Relaxed structures: P4/mmm TiAl(110) on Pnma PtSi(011)

7 cells of TiAl(110) on 3 of PtSi(011), with [2-2-1] along [11-1]; the film is strained by +4.0% and −0.4% in the plane and −1.8% along its normal. The learned potential PET-MAD placed the film on the substrate, for up to three pairs of terminations. DFT then relaxed up to 6 Å on each side of the interface, with the rest of the substrate held and the rest of the film rigid, and the same atoms of each slab alone.

The interface (42 Al, 48 Pt, 48 Si and 42 Ti atoms), relaxed in r2SCAN+rVV10:
180
Lattice="5.6106 6.9418 0 -11.2212 6.9418 0 0 0 35.84" pbc="T T F"
Si -0.97 3.049 6.771
Si -7.446 6.523 6.775
Si -1.835 6.523 6.775
Si 3.776 6.523 6.775
Si -6.581 9.991 6.771
Si -0.97 9.991 6.771
Pt -5.614 5.12 7.587
Pt -0.003 5.12 7.587
Pt -8.42 8.592 7.584
Pt -2.809 8.592 7.584
Pt 2.801 8.592 7.584
Pt -5.614 12.062 7.587
Pt -0.045 1.035 7.822
Pt -2.765 4.506 7.817
Pt 2.845 4.506 7.817
Pt -5.656 7.977 7.822
Pt -0.045 7.977 7.822
Pt -2.765 11.448 7.817
Si -4.596 3.086 8.548
Si 1.015 3.086 8.548
Si -4.596 10.027 8.548
Si -9.436 6.558 8.553
Si -3.825 6.558 8.553
Si 1.786 6.558 8.553
Si -1.773 1.318 9.7
Si -6.643 4.788 9.703
Si -1.032 4.788 9.703
Si -7.383 8.26 9.7
Si -1.773 8.26 9.7
Si -6.643 11.73 9.703
Pt -2.805 3.368 10.57
Pt -5.612 6.839 10.573
Pt -0.002 6.839 10.573
Pt -8.416 10.31 10.57
Pt -2.805 10.31 10.57
Pt -5.612 13.781 10.573
Pt 0.022 2.785 10.834
Pt -8.439 6.256 10.832
Pt -2.829 6.256 10.832
Pt 2.782 6.256 10.832
Pt -5.589 9.727 10.834
Pt 0.022 9.727 10.834
Si -4.616 4.842 11.708
Si 0.995 4.842 11.708
Si -9.411 8.313 11.708
Si -3.8 8.313 11.708
Si 1.81 8.313 11.708
Si -4.616 11.784 11.708
Si -1.812 3.116 12.76
Si -6.593 6.599 12.773
Si -0.98 6.641 12.79
Si 4.572 6.569 12.761
Si -7.396 10.071 12.77
Si -1.781 10.063 12.779
Pt -0.01 1.712 13.53
Pt -2.776 5.198 13.573
Pt 2.81 5.149 13.669
Pt -8.354 5.191 13.653
Pt -5.638 8.653 13.667
Pt -2.826 8.07 13.842
Pt -0.014 8.71 13.75
Pt -5.573 4.62 13.925
Pt 0.013 4.597 13.886
Pt 2.777 8.022 13.921
Pt -5.59 11.522 13.897
Pt -8.395 8.085 13.95
Si -10.154 6.652 14.627
Si -3.797 3.199 14.751
Si 1.792 3.166 14.832
Si -4.602 6.666 14.785
Si 0.979 6.661 14.83
Si -3.812 10.119 14.793
Si -1.065 1.398 15.75
Si -1.74 4.958 15.795
Si -7.338 4.918 15.939
Si -6.689 8.354 15.923
Si 3.666 4.828 15.957
Si -0.889 8.542 16.027
Pt 0.038 3.46 16.55
Pt -2.803 7.067 16.527
Pt -5.68 13.195 16.649
Pt -5.69 10.389 16.692
Pt 2.79 6.965 16.802
Pt -2.722 2.945 16.866
Pt -8.453 7.012 16.88
Pt -2.733 9.873 16.945
Pt -5.65 6.334 17.005
Pt -0.103 6.429 17.025
Pt -8.47 9.82 17.242
Pt -5.604 3.544 17.391
Si 0.743 1.312 17.622
Si -3.556 5.146 17.713
Si -4.562 8.405 17.699
Si -3.925 11.923 17.727
Si 1.606 4.922 17.782
Si 1.223 8.474 17.904
Ti -7.427 4.708 19.233
Ti -6.668 8.718 19.157
Al -1.89 1.266 19.311
Ti -2.587 7.661 19.326
Al -1.052 5.235 19.434
Ti -5.913 12.555 19.39
Ti 0.584 2.849 19.457
Al -8.996 7.148 19.501
Ti -3.522 3.628 19.578
Al 3.022 4.119 19.649
Al -5.108 6.228 19.57
Ti 1.374 6.631 19.561
Al -4.223 10.135 19.556
Al -0.359 9.254 19.665
Ti 0.166 0.733 21.337
Al -1.46 3.209 21.368
Al -5.512 4.244 21.422
Ti -3.094 5.73 21.404
Al 3.392 6.194 21.388
Ti -7.07 6.707 21.4
Al -0.69 7.164 21.401
Al -4.661 8.166 21.374
Al -8.645 9.128 21.381
Ti -2.315 9.689 21.439
Ti -6.191 10.595 21.406
Al -3.847 12.15 21.369
Ti 0.931 4.678 21.477
Ti 1.766 8.659 21.467
Al -1.844 1.224 23.324
Al 2.969 4.191 23.323
Al -1.068 5.196 23.336
Al -5.072 6.2 23.33
Al -9.075 7.177 23.31
Al -0.268 9.168 23.334
Al -4.262 10.157 23.347
Ti 0.538 2.696 23.351
Ti -3.458 3.718 23.35
Ti -7.478 4.715 23.385
Ti 1.361 6.676 23.362
Ti -2.669 7.669 23.383
Ti -6.663 8.662 23.381
Ti -5.859 12.643 23.358
Ti 0.146 0.734 25.28
Al -1.459 3.213 25.281
Al -5.466 4.205 25.281
Ti 0.948 4.7 25.28
Ti -3.06 5.692 25.28
Al 3.35 6.188 25.281
Ti -7.067 6.684 25.28
Al -0.657 7.18 25.281
Al -4.665 8.171 25.281
Ti 1.749 8.667 25.28
Al -8.672 9.163 25.281
Ti -2.258 9.659 25.28
Ti -6.266 10.65 25.28
Al -3.863 12.138 25.281
Al -1.86 1.23 27.248
Ti 0.544 2.718 27.205
Ti -3.463 3.71 27.205
Al 2.949 4.205 27.248
Ti -7.471 4.702 27.205
Al -1.059 5.196 27.248
Al -5.066 6.188 27.248
Ti 1.346 6.685 27.205
Al -9.074 7.18 27.248
Ti -2.662 7.677 27.205
Ti -6.669 8.668 27.205
Al -0.257 9.163 27.248
Al -4.265 10.155 27.248
Ti -5.868 12.635 27.205
Ti 0.139 0.731 29.135
Al -1.463 3.213 29.147
Al -5.471 4.205 29.147
Ti 0.941 4.698 29.135
Ti -3.067 5.69 29.135
Al 3.346 6.188 29.147
Ti -7.075 6.681 29.135
Al -0.662 7.18 29.147
Al -4.669 8.172 29.147
Ti 1.742 8.665 29.135
Al -8.677 9.164 29.147
Ti -2.266 9.656 29.135
Ti -6.273 10.648 29.135
Al -3.868 12.139 29.147

The strained slab of P4/mmm TiAl(110) alone (42 Al and 42 Ti atoms), relaxed in r2SCAN+rVV10:
84
Lattice="5.6106 6.9418 0 -11.2212 6.9418 0 0 0 23.04" pbc="T T F"
Al -1.866 1.21 6.687
Ti 0.539 2.696 6.707
Ti -3.469 3.688 6.707
Al 2.943 4.185 6.687
Ti -7.477 4.68 6.707
Al -1.064 5.176 6.687
Al -5.072 6.168 6.687
Ti 1.34 6.663 6.708
Al -9.08 7.16 6.687
Ti -2.667 7.654 6.708
Ti -6.675 8.647 6.707
Al -0.263 9.143 6.687
Al -4.271 10.135 6.686
Ti -5.874 12.613 6.707
Ti 0.138 0.715 8.63
Al -1.465 3.193 8.568
Al -5.473 4.185 8.569
Ti 0.94 4.681 8.63
Ti -3.068 5.673 8.63
Al 3.344 6.168 8.568
Ti -7.075 6.665 8.63
Al -0.663 7.16 8.569
Al -4.671 8.152 8.568
Ti 1.742 8.648 8.63
Al -8.678 9.143 8.569
Ti -2.267 9.64 8.63
Ti -6.273 10.631 8.63
Al -3.869 12.118 8.569
Al -1.865 1.211 10.546
Al 2.944 4.186 10.546
Al -1.064 5.177 10.546
Al -5.071 6.169 10.546
Al -9.079 7.161 10.546
Al -0.262 9.144 10.546
Al -4.27 10.136 10.546
Ti 0.54 2.698 10.558
Ti -3.468 3.69 10.558
Ti -7.476 4.682 10.558
Ti 1.341 6.665 10.558
Ti -2.666 7.657 10.558
Ti -6.674 8.648 10.558
Ti -5.873 12.615 10.558
Ti 0.14 0.715 12.479
Al -1.465 3.194 12.48
Al -5.473 4.186 12.48
Ti 0.942 4.681 12.479
Ti -3.066 5.673 12.479
Al 3.344 6.169 12.48
Ti -7.074 6.665 12.479
Al -0.663 7.161 12.48
Al -4.671 8.153 12.48
Ti 1.743 8.648 12.479
Al -8.679 9.144 12.48
Ti -2.264 9.64 12.479
Ti -6.272 10.632 12.479
Al -3.87 12.119 12.48
Al -1.866 1.211 14.446
Ti 0.538 2.699 14.403
Ti -3.47 3.691 14.403
Al 2.943 4.186 14.446
Ti -7.477 4.683 14.403
Al -1.065 5.177 14.446
Al -5.072 6.169 14.446
Ti 1.34 6.666 14.403
Al -9.08 7.161 14.446
Ti -2.668 7.658 14.403
Ti -6.676 8.649 14.403
Al -0.263 9.144 14.446
Al -4.271 10.136 14.446
Ti -5.874 12.616 14.403
Ti 0.133 0.713 16.334
Al -1.469 3.195 16.346
Al -5.477 4.186 16.346
Ti 0.934 4.679 16.334
Ti -3.073 5.671 16.334
Al 3.34 6.17 16.346
Ti -7.081 6.663 16.334
Al -0.668 7.161 16.346
Al -4.675 8.153 16.346
Ti 1.736 8.646 16.334
Al -8.683 9.145 16.346
Ti -2.272 9.638 16.334
Ti -6.279 10.629 16.334
Al -3.874 12.12 16.346
